Relaxed structures from a DFT study of an interstitial O2 molecule in amorphous In-Ga-Zn oxide (In:Ga:Zn = 1:1:2)

They can include metastable forms and reference structures, such as a clean host or a free molecule. Learned potentials proposed many of the starting structures, and made any amorphous part.

A periodic cell (Ga18In18O92Zn36, charge -2), relaxed in HSE06:
164
Lattice="12.7859 0 0 0 12.7859 0 0 0 12.7859" pbc="T T T"
Zn 1.906 1.366 0.017
O 5.989 6.34 0.005
O 11.007 7.488 0.04
In 4.889 10.3 0.118
O 12.322 4.661 0.17
Ga 12.703 8.246 0.221
Zn 11.16 11.309 0.273
O 3.084 6.097 0.439
O 2.339 3.259 0.544
O 12.729 10.095 0.518
O 4.86 12.343 0.495
In 11.431 2.034 0.582
Zn 8.473 3.1 0.59
O 6.861 9.662 0.673
O 9.652 10.154 0.724
Zn 7.274 7.652 0.779
O 6.621 2.616 0.952
In 10.495 5.487 0.954
O 7.912 12.553 0.995
In 1.31 5.293 1.056
O 1.562 12.679 1.229
O 11.125 0.119 1.37
O 3.107 10.275 1.446
Ga 1.343 10.88 1.397
Zn 6.287 0.69 1.485
O 10.122 3.328 1.535
Ga 8.121 10.823 1.476
O 8.931 6.977 1.64
O 0.541 7.21 1.584
Zn 10.093 8.53 1.642
In 4.587 6.47 1.774
O 0.118 2.276 2.072
Zn 4.108 11.902 2.407
O 4.757 4.597 2.617
O 6.327 7.298 2.603
Zn 6.373 3.554 2.912
O 11.255 5.313 2.916
In 1.452 0.954 3.045
O 1.604 4.686 3.029
Zn 12.546 3.794 3.13
O 1.006 10.261 3.128
O 5.567 0.214 3.239
Ga 11.041 0.283 3.157
O 3.178 2.117 3.213
Zn 8.075 6.236 3.23
Zn 12.184 6.971 3.239
O 11.176 8.601 3.227
O 8.089 4.344 3.309
O 3.255 7.339 3.256
O 8.017 10.268 3.253
Ga 3.296 3.892 3.425
In 3.025 9.363 3.426
O 5.018 10.168 3.407
Zn 9.859 3.517 3.482
O 9.683 1.425 3.674
O 10.786 11.328 3.839
Ga 12.152 9.979 3.898
O 2.892 12.421 3.92
In 6.444 8.746 4.042
O 12.531 0.614 4.197
Zn 2.081 6.22 4.284
Ga 4.344 1.166 4.473
O 5.623 2.645 4.549
Ga 9.129 10.858 4.565
Zn 6.034 11.569 4.65
O 11.656 3.289 4.828
O 8.088 7.396 4.842
O 0.3 6.568 4.976
O 3.142 4.694 5.134
Ga 8.907 1.205 5.288
O 2.972 9.663 5.479
O 8.266 12.299 5.457
O 12.576 9.633 5.657
O 6.757 9.986 5.685
Zn 3.043 11.581 5.695
Ga 12.106 1.473 5.785
Zn 12.309 4.885 5.763
O 5.099 7.465 5.827
O 4.882 12.537 5.845
O 8.13 2.738 5.912
O 3.346 1.771 5.978
Ga 6.346 3.151 6.13
O 9.691 10.074 6.129
Zn 4.468 5.636 6.167
Zn 6.984 6.596 6.215
Zn 9.37 8.135 6.185
O 10.329 1.471 6.514
O 6.274 4.915 6.623
Ga 3.743 8.498 6.638
In 0.256 7.875 6.663
In 2.508 3.408 6.847
O 12.501 12.662 6.81
O 0.581 2.293 6.895
Zn 9.558 3.416 6.97
O 10.959 7.454 6.978
In 11.651 10.854 7.028
O 0.929 4.861 7.219
O 2.279 7.52 7.181
O 11.007 4.543 7.275
Zn 8.511 11.391 7.284
Ga 6.529 9.319 7.369
In 4.301 0.737 7.628
O 7.695 7.856 7.566
O 2.574 11.936 7.572
O 5.777 2.374 7.732
Zn 1.217 0.664 7.875
O 3.719 4.915 7.872
O 4.803 9.228 7.972
O 10.229 11.578 8.369
In 10.034 0.865 8.53
In 12.545 3.446 8.467
O 0.238 9.895 8.486
O 7.327 10.498 8.507
O 7.968 0.33 8.607
O 2.846 2.001 8.561
In 10.973 6.161 8.608
In 2.028 5.976 8.691
O 9.103 2.825 8.816
O 0.087 7.085 8.849
Ga 1.678 11.025 8.953
Zn 5.158 4.862 9.126
O 5.118 12.438 9.235
O 11.734 1.639 9.318
In 7.126 2.149 9.259
Zn 7.792 7.269 9.398
Zn 4.529 10.492 9.443
O 1.455 3.963 9.71
Ga 6.931 11.901 9.71
O 1 12.559 9.675
Ga 12.549 8.665 9.82
O 9.375 6.183 9.857
O 6.198 6.264 9.914
O 11.488 4.444 10.037
O 2.76 10.062 10.013
O 10.795 8.991 10.17
Zn 10.163 10.837 10.199
Ga 2.897 2.724 10.269
O 3.195 6.624 10.292
Ga 12.427 0.496 10.618
In 9.54 3.856 10.621
O 4.504 3.74 10.68
O 7.274 3.728 10.655
O 5.82 10.729 10.949
O 8.419 11.52 10.909
O 6.602 1.059 11.067
Zn 2.626 8.397 11.058
Zn 5.182 7.286 11.168
Zn 4.776 0.195 11.323
Zn 0.162 3.878 11.311
Zn 9.855 7.664 11.278
O 7.95 8.052 11.274
O 0.719 8.268 11.338
O 11.248 12.064 11.261
O 3.199 1.27 11.365
Zn 7.556 9.882 11.546
Zn 3.476 5.196 11.618
Zn 7.253 5.506 11.571
O 0.099 1.79 11.864
O 9.571 2.041 11.938
Zn 5.928 2.859 11.886
Zn 8.445 0.412 12.011
O 2.119 3.763 11.979
O 4.229 8.582 12.101
O 8.96 4.885 12.381
